Relaxed surfaces of CaGe2O5 (C2/c)

Miller indices refer to the conventional cell with roughly a = 29.1 Å, b = 5.4 Å, c = 9.6 Å, beta = 110.9°. A slab's termination, or an adsorbate's site, needn't be the most stable one. Unless it was free, the lattice is the bulk crystal's, which may come from another functional.

A (100) slab (8 Ca, 16 Ge and 40 O atoms), relaxed in r2SCAN:
64
Lattice="5.3559 0 0 0 9.6464 0 0 0 26.4519" pbc="T T F"
O 0.324 3.196 7.56
O 5.032 8.019 7.56
O 3.862 1.024 7.723
O 2.937 3.721 7.725
O 1.494 5.848 7.723
O 2.419 8.544 7.725
Ca 1.481 1.091 7.93
Ca 3.874 5.915 7.93
Ge 4.193 2.651 8.344
Ge 1.163 7.474 8.344
Ge 1.414 4.25 8.767
Ge 3.942 9.073 8.767
O 0.147 0.111 9.534
O 5.209 4.934 9.534
O 1.506 2.629 9.676
O 3.85 7.452 9.676
O 2.818 0.146 10.102
O 4.177 2.59 10.096
O 2.538 4.969 10.102
O 1.179 7.413 10.096
Ge 4.082 4.274 10.849
Ge 1.273 9.098 10.849
Ge 1.471 2.695 11.403
Ge 3.885 7.518 11.403
O 1.196 1.032 11.946
O 4.16 5.855 11.946
O 0.195 3.764 12.001
O 5.161 8.587 12.001
Ca 4.065 1.084 12.085
Ca 1.29 5.908 12.085
O 2.955 3.328 12.179
O 2.401 8.152 12.179
O 5.079 1.846 14.273
O 0.277 6.669 14.273
Ca 3.968 4.09 14.367
Ca 1.388 8.913 14.367
O 2.483 1.411 14.451
O 1.482 4.142 14.506
O 2.873 6.234 14.451
O 3.874 8.966 14.506
Ge 1.207 2.48 15.049
Ge 4.149 7.303 15.049
Ge 3.951 0.9 15.603
Ge 1.405 5.723 15.603
O 0.14 0.206 16.35
O 5.216 5.029 16.35
O 3.857 2.584 16.356
O 1.499 7.408 16.356
O 1.172 2.546 16.776
O 4.184 7.369 16.776
O 2.825 0.24 16.918
O 2.531 5.064 16.918
Ge 1.264 0.925 17.685
Ge 4.092 5.748 17.685
Ge 3.841 2.524 18.108
Ge 1.515 7.347 18.108
Ca 1.197 4.083 18.522
Ca 4.159 8.906 18.522
O 5.097 1.454 18.727
O 4.172 4.15 18.729
O 0.259 6.277 18.727
O 1.184 8.973 18.729
O 2.354 1.979 18.892
O 3.002 6.802 18.892

A (31-3) slab (32 Ca, 64 Ge and 160 O atoms), relaxed in r2SCAN with the first 97 atoms held:
256
Lattice="16.3981 0 0 -5.8955 15.5215 0 0 0 25.609" pbc="T T F"
O -0.349 5.87 10.813
O 7.958 9.056 10.817
Ge 12.298 9.975 10.836
Ge -1.972 12.206 10.788
O -3.372 13.241 10.77
Ca 0.457 14.411 10.813
Ge 7.091 2.278 10.883
Ge 9.308 4.637 10.928
O 7.875 5.625 10.875
O 5.356 5.665 10.926
Ca 11.662 6.733 10.875
O 10.473 9.708 10.881
O 1.527 12.17 10.909
O 2.854 1.506 10.972
O 10.452 12.843 11.037
O 8.893 2.926 11.166
O 1.188 3.658 11.601
Ge -0.253 2.641 11.825
O 3.098 14.079 11.841
O 14.698 3.602 11.936
Ge 1.125 5.573 11.891
Ca 3.959 7.489 11.942
O 0.252 9.81 11.936
Ge 6.416 13.391 11.932
Ca 9.167 15.187 11.896
O 6.304 3.502 12.017
O 13.715 5.905 12.003
Ge 5.131 10.592 11.964
O 3.659 11.518 12.05
O -4.735 14.942 12.035
O 5.988 15.191 11.954
O 11.537 2.248 12.081
O 12.726 8.612 12.107
O -1.69 14.864 12.138
Ge 2.735 0.268 12.224
Ca 3.906 3.371 12.246
O 10.548 4.956 12.185
O 1.561 7.358 12.171
O -4.019 11.191 12.234
O 6.705 11.44 12.153
O 7.613 1.05 12.252
Ge 6.74 5.287 12.297
O 9.565 7.258 12.252
Ca 9.201 11.194 12.292
O -1.128 12.303 12.347
Ge -4.446 12.991 12.255
Ge 8.118 8.219 12.363
O 6.677 7.202 12.587
O -1.028 7.934 13.022
O 5.011 9.354 13.216
O 7.915 13.538 13.151
O 13.79 1.152 13.307
Ca 12.602 4.127 13.313
O -0.01 5.235 13.313
O 2.509 5.195 13.262
Ge -1.443 6.223 13.26
Ge 0.774 8.582 13.305
O 0.443 14.212 13.279
Ge 11.965 0.885 13.352
O -0.093 1.804 13.371
O 8.214 4.991 13.375
Ca 1.513 11.971 13.374
O 5.341 13.14 13.418
Ge 3.942 14.176 13.4
Ge 6.547 0.453 13.544
O 5.148 1.489 13.526
Ca 8.976 2.658 13.57
Ge 9.715 6.047 13.639
O 10.499 9.393 13.631
O 2.275 9.638 13.569
Ca -2.112 10.502 13.631
O 10.582 12.825 13.573
O -3.301 13.477 13.637
Ge -1.476 13.744 13.592
O 10.046 0.417 13.665
O 5.478 5.275 13.728
Ge 11.932 8.405 13.684
O 7.98 9.434 13.682
O 2.574 1.091 13.793
O 11.517 6.695 13.922
O 3.812 7.427 14.357
O 11.617 2.326 14.597
Ge 2.371 6.41 14.581
Ge 3.749 9.342 14.647
Ge 14.935 1.638 14.689
Ca 1.288 3.435 14.652
O 14.508 3.438 14.71
O 0.924 7.371 14.692
Ca 6.583 11.257 14.698
O 2.876 13.579 14.692
Ge 7.755 14.36 14.72
O 3.784 3.189 14.791
O -2.237 6.017 14.837
O 8.928 7.271 14.773
O -0.059 9.673 14.759
O 6.283 15.286 14.806
O 4.185 11.127 14.927
O 12.16 9.394 6.837
O 4.349 13.165 6.82
O -0.855 5.333 6.92
Ca 3.448 11.206 6.865
O 7.396 1.802 7.048
O 8.777 5.739 7.12
O 1.846 9.654 7.059
O -2.294 13.127 7.081
Ca -3.862 11.639 7.172
O 10.068 0.555 7.268
O 12.519 2.48 7.261
Ca 7.317 3.994 7.26
O -0.974 8.32 7.353
O -0.6 1.764 7.62
O 11.772 6.481 7.595
Ca 0.722 3.666 7.689
Ca 13.455 4.483 7.673
O 2.239 5.328 7.782
O 4.909 9.721 7.849
Ge 0.55 9.056 7.936
O 7.367 12.994 7.869
Ge 4.362 14.415 7.93
O 0.059 14.786 7.935
Ge 6.284 1.007 8.028
Ge 11.468 1.368 7.959
O 4.771 1.863 7.992
Ge -0.782 6.648 7.989
O 5.712 5.398 8.117
Ge 10.033 6.253 8.09
Ge 11.99 8.27 8.054
O 11.033 13.191 8.08
O 7.88 9.089 8.325
Ge -1.563 14.094 8.257
O 1.966 2.012 8.365
Ca -5.013 15.484 8.399
Ca 6.146 7.634 8.535
O 6.002 15.187 8.645
Ca 6.738 11.102 8.723
O 0.79 7.39 8.783
O 10.245 7.961 8.806
Ge 2.461 6.436 9.023
O 3.783 7.649 9.044
Ge 7.606 14.23 8.982
O 8.996 15.296 8.975
O -2.572 15.351 8.96
Ge 14.973 1.718 9.121
Ge 3.431 1.748 9.197
O -1.319 3.658 9.24
O -2.1 6.287 9.154
O 9.138 11.198 9.245
O 3.425 11.417 9.174
Ge 3.855 9.576 9.272
O 0.062 10.086 9.276
O 11.98 11.024 9.311
Ge 10.631 12.187 9.417
O 3.321 14.227 9.367
O 10.858 2.127 9.475
O 6.853 3.426 9.468
O 10.253 5.238 9.532
Ge 9.155 9.394 9.523
Ge 5.404 4.51 9.573
O 12.737 8.436 9.637
O -0.937 13.015 9.603
O 6.776 0.878 9.843
O 13.427 1.528 10.011
O 4.117 3.366 9.962
O 12.711 4.332 10.213
O 2.466 9.295 10.373
Ge 12.223 2.661 10.499
O 5.182 9.548 10.516
Ge 3.493 12.668 10.549
O 5.302 12.858 10.514
O -0.351 1.404 10.581
Ge -1.828 4.851 10.561
O 2.505 5.758 10.63
O -2.245 10.447 10.631
Ge 1.192 10.463 10.6
Ca -1.383 8.299 10.733
O 7.739 13.692 10.673
Ca 9.883 0.504 10.938
O -1.195 12.328 14.817
Ca -4.845 15.089 14.76
O 9.295 15.245 14.789
O 7.543 0.939 14.923
O 10.15 4.731 14.875
Ca 6.311 7.344 14.872
O -3.252 8.881 14.861
Ge 4.046 1.144 15.005
O -1.399 14.919 15.015
Ge 5.144 4.261 15.083
Ge 9.312 9.034 15.054
Ge 10.557 11.963 15.101
O 9.128 10.963 15.347
O 6.669 3.566 15.522
O 12.065 11.222 15.51
O 0.158 1.758 15.85
O 2.189 5.223 15.921
O 5.217 9.058 15.897
O 1.634 11.684 15.901
O 7.455 13.1 15.892
Ge 14.348 4.739 16.104
O 2.621 9.076 16.097
Ge 1.089 9.991 16.069
O 13.892 1.453 16.227
Ge 12.332 2.323 16.211
O 8.899 2.763 16.217
O 10.569 13.351 16.233
Ge 7.045 2.023 16.306
O 5.068 5.605 16.279
O 10.697 8.993 16.297
Ge 2.882 12.927 16.321
O 2.648 0.754 16.381
O 5.211 1.539 16.39
Ge 9.396 4.449 16.447
Ge 12.466 9.678 16.389
O 8.008 8.736 16.535
Ge -1.659 12.191 16.524
O 12.751 4.019 16.59
Ca -1.415 8.117 16.688
O -2.248 10.543 16.671
O 4.611 13.415 16.743
O -0.249 4.231 16.773
O 7.875 5.619 16.835
Ge 4.704 10.459 16.843
O -3.138 13.344 16.92
Ca 9.538 0.466 17.031
O 6.247 11.295 17.182
O -2.107 5.994 17.345
Ge 6.266 13.092 17.252
Ge 1.302 5.037 17.447
O 2.246 14.103 17.373
O 11.558 1.473 17.504
Ge 0.084 2.483 17.451
O 0.417 9.327 17.517
Ca 12.032 6.371 17.588
O 12.878 8.494 17.59
O 10.306 5.006 17.745
Ge 6.177 5.35 17.657
Ge 8.117 7.339 17.675
O -0.604 12.828 17.657
Ge -4.835 13.009 17.66
Ca 0.201 14.856 17.728
Ge -3.051 15.064 17.666
O 7.447 1.211 17.766
O 1.712 3.3 17.894
Ca 9.594 9.923 18.041
Ca 4.061 2.401 18.147
O 3.695 10.395 18.193
Ca 13.596 0.611 18.329
O 6.466 6.966 18.33
Ca 2.319 8.522 18.311
O 1.501 6.36 18.447
O 11.127 11.55 18.374
O -4.624 14.618 18.408
O 5.642 3.97 18.461
O 6.884 14.07 18.474
O 4.059 0.15 18.693
O 15.528 1.84 18.66
O 9.307 7.82 18.772

A (110) slab (16 Ca, 32 Ge and 80 O atoms), relaxed in r2SCAN with the first 54 atoms held:
128
Lattice="9.6464 0 0 -4.472 13.8394 0 0 0 26.5338" pbc="T T F"
Ge -2.353 7.689 11.134
O 2.551 8.998 11.142
O -1.141 13.805 11.104
O -2.267 9.402 11.438
O 0.13 1.906 11.459
O -1.055 4.427 11.523
Ge 5.703 10.181 11.528
Ge 2.481 10.709 11.454
O 4.128 11.21 11.843
Ca -0.686 11.428 11.778
O 3.769 4.353 11.897
O 1.87 6.705 11.885
Ge 7.517 0.592 12.188
Ca -3.435 13.642 12.215
O 5.052 8.637 12.313
O 6.693 6.598 12.427
O 1.398 13.82 12.358
Ge 4.294 1.052 12.457
O 7.447 2.293 12.549
O 2.618 1.807 12.669
Ge -0.522 3.038 12.762
O 0.229 8.548 12.765
O 1.046 4.126 12.879
O 1.452 11.073 12.857
Ge 2.704 3.506 13.039
Ca 5.924 4.305 12.997
O -3.372 11.008 13.185
O 4.074 13.562 13.348
Ca -0.75 6.425 13.536
Ge 2.47 7.224 13.495
O 4.129 6.604 13.655
O -0.749 13.497 13.676
O 4.945 2.182 13.769
Ge 5.697 7.692 13.772
O 2.556 8.923 13.864
O -2.272 8.437 13.985
O 8.128 4.132 14.107
Ge 0.88 9.678 14.076
O 0.122 2.093 14.221
O -0.695 10.75 14.176
Ge -2.343 10.138 14.346
Ca 4.137 10.927 14.319
O 3.305 4.025 14.649
O 1.406 6.377 14.637
O -3.425 13.36 14.691
Ca 1.388 13.141 14.756
Ge 9.117 0.549 15.005
O 6.229 6.303 15.011
Ge 2.694 0.021 15.08
O 7.441 1.329 15.096
O 5.044 8.824 15.075
O 2.623 1.732 15.392
Ge 7.528 3.041 15.399
O 1.843 10.765 15.43
O 1.276 7.294 6.818
O -3.528 11.907 7.782
Ge 2.269 8.049 7.948
O 1.896 9.833 7.942
O 4.078 8.011 7.954
Ca -0.596 6.955 8.124
O -2.593 9.294 8.261
O 4.06 0.578 8.497
O -0.659 11.407 8.488
Ge -2.401 11.076 8.71
O 7.909 5.313 8.764
Ge 5.465 8.678 8.795
O 0.371 3.493 8.976
Ge 0.792 10.587 9.028
O 1.008 0.593 9.424
O 1.471 7.349 9.432
Ca 4.679 12.345 9.364
O 7.746 2.361 9.511
O 3.641 5.075 9.484
Ca 5.993 0.657 9.567
Ge 2.836 0.942 9.611
Ge -0.088 2.044 9.712
O 6.071 7.384 9.849
O 4.871 9.934 9.846
O 2.764 2.68 9.921
Ge 7.661 4.152 9.974
O 1.84 11.682 10.029
Ca 1.462 4.856 10.218
Ge 4.291 3.636 10.283
O 0.116 9.662 10.334
O -2.926 11.594 10.484
O 5.982 4.348 10.574
O 3.556 13.828 10.626
O -0.718 7.176 10.716
O 4.993 2.05 11.026
Ca 4.163 6.66 10.975
Ge 0.897 8.133 11.076
Ge 4.278 2.597 15.458
O 0.181 8.68 15.508
Ca 1.012 4.07 15.558
O 5.892 3.554 15.818
O -2.854 10.741 15.908
O -0.808 6.382 15.96
O 3.628 12.976 16.049
O 5.059 1.068 16.2
Ca 3.713 5.874 16.316
Ge 0.883 7.095 16.251
O -1.137 12.887 16.504
Ge 7.16 6.578 16.56
O 2.411 8.05 16.613
O 0.303 0.797 16.688
O -0.896 3.346 16.684
Ge 5.262 8.686 16.822
Ge 2.339 9.788 16.923
O 1.534 5.655 17.049
O -2.571 8.369 17.023
Ca -0.819 10.073 16.967
O 3.703 3.381 17.101
O 4.166 10.137 17.11
Ca 5.67 12.225 17.17
Ge 4.383 0.143 17.506
O 4.804 7.238 17.558
Ge -0.29 2.052 17.739
O 6.912 5.417 17.77
Ge 3.103 13.493 17.824
O 1.114 10.152 18.037
O 1.362 13.163 18.045
O 7.767 1.436 18.273
Ca 5.771 3.776 18.41
O 3.278 0.897 18.592
O 1.097 2.719 18.579
Ge 2.905 2.681 18.585
O 4.231 12.663 18.751
O 3.898 3.436 19.715

A (10-1) slab (24 Ca, 48 Ge and 120 O atoms), relaxed in r2SCAN with the first 80 atoms held:
192
Lattice="5.3559 0 0 0 27.1647 0 0 0 29.5874" pbc="T T F"
Ge 1.384 8.94 11.747
Ge 1.293 22.522 11.747
Ge 4.057 10.947 11.792
Ge 3.977 24.529 11.792
O 5.121 2.798 12.332
O 2.912 16.381 12.332
O 2.448 3.516 12.358
O 5.126 9.568 12.408
O 2.443 10.285 12.434
O 0.23 17.098 12.358
O 2.908 23.15 12.408
O 0.235 23.867 12.434
Ge 1.379 2.137 12.974
Ge 4.062 4.144 13.019
Ge 1.299 15.719 12.974
Ge 3.971 17.726 13.019
Ca 3.958 7.61 13.336
O 1.48 7.81 13.286
Ca 4.076 21.192 13.336
O 1.198 21.392 13.286
O 4.167 11.976 13.395
Ca 1.295 12.178 13.391
O 3.867 25.559 13.395
Ca 1.383 25.76 13.391
O 2.845 0.99 13.516
O 5.189 14.572 13.516
O 0.191 5.253 13.58
O 2.487 18.835 13.58
O 0.261 0.785 13.902
O 2.417 14.367 13.902
O 2.954 5.451 14.049
O 5.08 19.033 14.049
Ge 4.152 1.592 14.561
Ge 1.475 4.615 14.628
Ge 3.882 15.174 14.561
Ge 1.203 18.198 14.628
O 1.441 2.875 14.67
O 4.127 3.329 14.676
O 1.237 16.457 14.67
O 3.907 16.911 14.676
O 3.907 9.63 14.911
O 1.237 10.084 14.918
O 4.127 23.213 14.911
O 1.441 23.666 14.918
Ge 1.203 8.343 14.959
Ge 3.882 11.367 15.027
Ge 1.475 21.926 14.959
Ge 4.152 24.949 15.027
O 5.08 7.508 15.538
O 2.954 21.09 15.538
O 2.417 12.174 15.685
O 0.261 25.757 15.685
O 2.487 7.706 16.007
O 0.191 21.288 16.007
O 5.189 11.969 16.072
O 2.845 25.551 16.072
Ca 1.383 0.781 16.197
O 3.867 0.982 16.193
Ca 1.295 14.363 16.197
O 4.167 14.565 16.193
O 1.198 5.149 16.301
Ca 4.076 5.349 16.251
O 1.48 18.731 16.301
Ca 3.958 18.931 16.251
Ge 3.971 8.815 16.568
Ge 1.299 10.822 16.614
Ge 4.062 22.397 16.568
Ge 1.379 24.404 16.614
O 0.235 2.674 17.153
O 2.908 3.391 17.18
O 0.23 9.443 17.229
O 2.443 16.256 17.153
O 5.126 16.973 17.18
O 2.448 23.025 17.229
O 2.912 10.16 17.256
O 5.121 23.743 17.256
Ge 3.977 2.012 17.795
Ge 1.293 4.019 17.841
Ge 4.057 15.594 17.795
Ge 1.384 17.602 17.841
O 4.595 2.866 7.116
O 3.439 16.448 7.116
O 1.936 3.734 7.15
O 0.742 17.316 7.15
Ge 3.101 2.689 8.031
Ge 0.425 3.828 8.046
Ge 4.933 16.272 8.031
Ge 2.253 17.41 8.046
O 2.312 1.142 8.391
O 0.366 14.724 8.391
O 5.019 5.352 8.541
O 3.81 7.983 8.493
O 3.015 18.935 8.541
O 4.224 21.565 8.493
Ca 1.555 7.633 8.724
O 1.197 12.186 8.669
Ca 1.123 21.216 8.724
O 1.481 25.769 8.669
Ca 4.261 12.429 8.825
Ca 3.773 26.012 8.825
O 4.821 0.759 9.323
O 3.213 14.341 9.323
O 2.229 5.702 9.502
O 0.449 19.284 9.502
O 0.883 3.144 9.587
O 3.565 3.261 9.622
O 1.795 16.726 9.587
O 4.469 16.844 9.622
Ge 1.022 1.385 9.655
Ge 1.656 14.967 9.655
Ge 3.754 4.999 9.792
Ge 4.279 18.582 9.792
Ge 4.139 8.491 10.089
O 1.429 9.754 10.057
O 4.102 10.254 10.056
Ge 3.895 22.073 10.089
O 1.248 23.336 10.057
O 3.932 23.837 10.056
Ge 1.49 11.508 10.207
Ge 1.188 25.09 10.207
O 0.262 7.649 10.741
O 2.416 21.232 10.741
O 2.927 12.283 10.988
O 5.107 25.866 10.988
O 2.883 7.881 11.233
O 5.151 21.463 11.233
O 1.566 1.095 11.321
O 0.155 12.083 11.277
O 1.112 14.678 11.321
O 2.523 25.665 11.277
Ca 3.984 0.798 11.504
O 4.242 5.285 11.475
Ca 4.05 14.381 11.504
O 3.792 18.868 11.475
Ca 1.301 5.628 11.575
Ca 1.377 19.21 11.575
Ca 1.377 7.331 18.013
Ca 1.301 20.914 18.013
O 3.792 7.674 18.112
Ca 4.05 12.16 18.083
O 4.242 21.256 18.112
Ca 3.984 25.743 18.083
O 2.523 0.876 18.31
O 1.112 11.864 18.266
O 0.155 14.458 18.31
O 1.566 25.446 18.266
O 5.151 5.078 18.355
O 2.883 18.66 18.355
O 5.107 0.675 18.6
O 2.927 14.258 18.6
O 2.416 5.309 18.846
O 0.262 18.892 18.846
Ge 1.188 1.451 19.38
Ge 1.49 15.033 19.38
O 3.932 2.704 19.531
O 1.248 3.205 19.531
Ge 3.895 4.468 19.498
O 4.102 16.287 19.531
O 1.429 16.787 19.531
Ge 4.139 18.05 19.498
Ge 4.279 7.959 19.796
Ge 3.754 21.542 19.796
Ge 1.656 11.574 19.932
Ge 1.022 25.156 19.932
O 4.469 9.697 19.966
O 1.795 9.815 20.001
O 3.565 23.28 19.966
O 0.883 23.398 20.001
O 0.449 7.257 20.086
O 2.229 20.839 20.086
O 3.213 12.2 20.265
O 4.821 25.783 20.265
Ca 3.773 0.53 20.762
Ca 4.261 14.112 20.762
O 1.481 0.773 20.918
Ca 1.123 5.325 20.863
O 1.197 14.355 20.918
Ca 1.555 18.908 20.863
O 3.015 7.606 21.046
O 5.019 21.189 21.046
O 4.224 4.976 21.094
O 3.81 18.558 21.094
O 0.366 11.817 21.196
O 2.312 25.399 21.196
Ge 2.253 9.131 21.542
Ge 0.425 22.713 21.542
Ge 4.933 10.269 21.557
Ge 3.101 23.852 21.557
O 0.742 9.225 22.437
O 1.936 22.807 22.437
O 3.439 10.093 22.472
O 4.595 23.675 22.472

A (010) slab (32 Ca, 64 Ge and 160 O atoms), relaxed in r2SCAN with the first 104 atoms held:
256
Lattice="9.6464 0 0 0.7024 27.1556 0 0 0 25.3973" pbc="T T F"
Ge 7.517 1.897 11.225
O 7.447 3.636 11.25
O 1.046 5.498 11.219
Ge 2.47 8.657 11.224
O 8.951 12.248 11.21
O 6.221 14.908 11.21
Ge 3.055 18.499 11.224
O 4.48 21.658 11.219
O 7.725 23.52 11.25
Ge 7.655 25.259 11.225
Ge 9.124 4.408 11.314
Ca 5.924 5.697 11.3
O 2.556 10.395 11.257
Ge 0.88 11.177 11.319
Ca 4.137 12.449 11.316
Ca 1.388 14.706 11.316
Ge 4.645 15.978 11.319
O 2.969 16.76 11.257
Ca 9.248 21.459 11.3
Ge 6.048 22.747 11.314
Ca 1.037 1.128 11.404
Ge 4.294 2.401 11.4
Ca 8.897 7.881 11.419
Ge 5.697 9.169 11.405
Ge 9.475 17.986 11.405
Ca 6.275 19.274 11.419
Ge 1.231 24.755 11.4
Ca 4.488 26.027 11.404
O 5.87 1.33 11.51
O 2.618 3.183 11.462
Ge 2.704 4.921 11.496
O 4.129 8.08 11.5
O 7.374 9.942 11.47
Ge 7.304 11.681 11.495
Ge 7.868 15.475 11.495
O 7.798 17.214 11.47
O 1.397 19.076 11.5
Ge 2.821 22.234 11.496
O 2.907 23.973 11.462
O 9.302 25.826 11.51
O 8.128 5.741 12.423
O 1.843 12.505 12.437
O 3.683 14.651 12.437
O 7.044 21.414 12.423
O 8.546 1.268 12.531
O 4.945 3.763 12.468
O 1.406 8.047 12.508
O 5.044 10.532 12.464
O 0.481 16.623 12.464
O 4.12 19.109 12.508
O 10.227 23.392 12.468
O 6.626 25.887 12.531
O 3.723 1.268 12.866
O 0.122 3.763 12.929
O 6.229 8.047 12.889
O 9.868 10.532 12.933
O 5.304 16.623 12.933
O 8.943 19.109 12.889
O 5.404 23.392 12.929
O 1.803 25.887 12.866
O 3.305 5.741 12.975
O 6.666 12.505 12.96
O 8.506 14.651 12.96
O 2.221 21.414 12.975
O 1.047 1.33 13.888
O 7.441 3.183 13.935
Ge 7.528 4.921 13.902
O 8.952 8.08 13.897
O 2.551 9.942 13.928
Ge 2.481 11.681 13.903
Ge 3.045 15.475 13.903
O 2.975 17.214 13.928
O 6.22 19.076 13.897
Ge 7.645 22.234 13.902
O 7.731 23.973 13.935
O 4.479 25.826 13.888
Ca 5.86 1.128 13.994
Ge 9.117 2.401 13.997
Ca 4.074 7.881 13.978
Ge 0.873 9.169 13.992
Ge 4.652 17.986 13.992
Ca 1.452 19.274 13.978
Ge 6.055 24.755 13.997
Ca 9.312 26.027 13.994
O 2.623 3.636 14.148
Ge 4.301 4.408 14.083
Ca 1.101 5.697 14.097
O 7.379 10.395 14.14
Ge 5.703 11.177 14.078
Ca 8.96 12.449 14.082
Ca 6.212 14.706 14.082
Ge 9.469 15.978 14.078
O 7.793 16.76 14.14
Ca 4.425 21.459 14.097
Ge 1.225 22.747 14.083
O 2.902 23.52 14.148
Ge 2.694 1.897 14.173
O 5.869 5.498 14.178
Ge 7.293 8.657 14.174
O 4.128 12.248 14.188
O 1.398 14.908 14.188
Ge 7.879 18.499 14.174
O 9.303 21.658 14.178
Ge 2.832 25.259 14.173
O 6.269 8.038 7.438
O 8.903 19.118 7.438
O 3.852 1.43 7.495
O 1.674 25.726 7.495
O 6.502 12.581 7.742
O 8.67 14.574 7.742
O 9.223 4.142 7.804
O 3.444 5.86 7.801
O 0.788 10.884 7.803
O 4.738 16.271 7.803
O 2.082 21.295 7.801
O 5.95 23.014 7.804
O 0.908 1.427 8.347
O 9.125 8.129 8.334
O 6.047 19.027 8.334
O 4.617 25.729 8.347
O 2.64 9.52 8.437
Ca 8.78 12.41 8.36
Ca 6.393 14.746 8.36
O 2.886 17.635 8.437
O 7.366 2.755 8.464
Ca 4.354 7.84 8.484
O 4.008 11.989 8.457
O 1.518 15.167 8.457
Ca 1.171 19.316 8.484
O 7.806 24.401 8.464
Ge 2.66 1.888 8.6
Ge 7.584 4.552 8.586
O 5.975 5.219 8.555
Ge 7.34 8.605 8.608
O 7.436 10.372 8.607
Ge 2.416 11.309 8.591
Ge 3.109 15.846 8.591
O 7.736 16.784 8.607
Ge 7.832 18.55 8.608
O 9.197 21.937 8.555
Ge 7.588 22.603 8.586
Ge 2.865 25.267 8.6
O 2.542 3.654 8.675
Ca 1.212 5.686 8.663
Ca 4.313 21.47 8.663
O 2.983 23.502 8.675
Ca 5.548 1.123 8.822
Ge 9.184 2.481 8.76
Ge 4.155 4.584 8.786
Ge 0.834 9.215 8.769
Ge 5.826 11.332 8.775
Ge 9.346 15.824 8.775
Ge 4.692 17.94 8.769
Ge 1.371 22.572 8.786
Ge 5.988 24.675 8.76
Ca 9.624 26.033 8.822
O 5.088 9.909 9.745
O 10.084 17.247 9.745
O 4.909 3.164 9.779
O 1.694 7.786 9.835
O 3.831 19.37 9.835
O 10.264 23.992 9.779
O 8.338 1.022 9.858
O 8.453 5.481 9.859
O 1.617 12.272 9.878
O 3.909 14.883 9.878
O 6.719 21.675 9.859
O 6.834 26.133 9.858
O 3.303 1.107 10.207
O 6.732 7.857 10.217
O 8.441 19.299 10.217
O 2.223 26.048 10.207
O 0.182 3.065 10.314
O 3.834 5.56 10.319
O 9.83 9.821 10.31
O 6.196 12.309 10.289
O 8.976 14.847 10.289
O 5.342 17.334 10.31
O 1.692 21.596 10.319
O 5.344 24.091 10.314
O 5.005 3.065 15.083
O 8.657 5.56 15.078
O 5.007 9.821 15.088
O 1.373 12.309 15.108
O 4.153 14.847 15.108
O 0.518 17.334 15.088
O 6.515 21.596 15.078
O 10.167 24.091 15.083
O 8.126 1.107 15.19
O 1.908 7.857 15.18
O 3.617 19.299 15.18
O 7.046 26.048 15.19
O 3.515 1.022 15.539
O 3.63 5.481 15.539
O 6.44 12.272 15.519
O 8.732 14.883 15.519
O 1.896 21.675 15.539
O 2.011 26.133 15.539
O 0.085 3.164 15.618
O 6.518 7.786 15.563
O 8.654 19.37 15.563
O 5.44 23.992 15.618
O 0.265 9.909 15.652
O 5.26 17.247 15.652
Ca 0.725 1.123 16.575
Ge 4.361 2.481 16.637
Ge 8.978 4.584 16.611
Ge 5.657 9.215 16.628
Ge 1.002 11.332 16.623
Ge 4.523 15.824 16.623
Ge 9.515 17.94 16.628
Ge 6.194 22.572 16.611
Ge 1.164 24.675 16.637
Ca 4.8 26.033 16.575
O 7.366 3.654 16.722
Ca 6.036 5.686 16.734
Ca 9.137 21.47 16.734
O 7.807 23.502 16.722
Ge 7.483 1.888 16.798
Ge 2.761 4.552 16.811
O 1.152 5.219 16.842
Ge 2.517 8.605 16.79
O 2.613 10.372 16.79
Ge 7.24 11.309 16.806
Ge 7.932 15.846 16.806
O 2.913 16.784 16.79
Ge 3.009 18.55 16.79
O 4.374 21.937 16.842
Ge 2.764 22.603 16.811
Ge 7.689 25.267 16.798
O 2.543 2.755 16.933
Ca 9.178 7.84 16.913
O 8.831 11.989 16.94
O 6.341 15.167 16.94
Ca 5.994 19.316 16.913
O 2.983 24.401 16.933
O 7.463 9.52 16.96
Ca 3.956 12.41 17.038
Ca 1.569 14.746 17.038
O 7.709 17.635 16.96
O 5.732 1.427 17.05
O 4.301 8.129 17.063
O 1.224 19.027 17.063
O 9.44 25.729 17.05
O 4.399 4.142 17.593
O 8.267 5.86 17.596
O 5.611 10.884 17.595
O 9.561 16.271 17.595
O 6.905 21.295 17.596
O 1.126 23.014 17.593
O 1.678 12.581 17.655
O 3.847 14.574 17.655
O 8.675 1.43 17.902
O 6.497 25.726 17.902
O 1.445 8.038 17.959
O 4.08 19.118 17.959
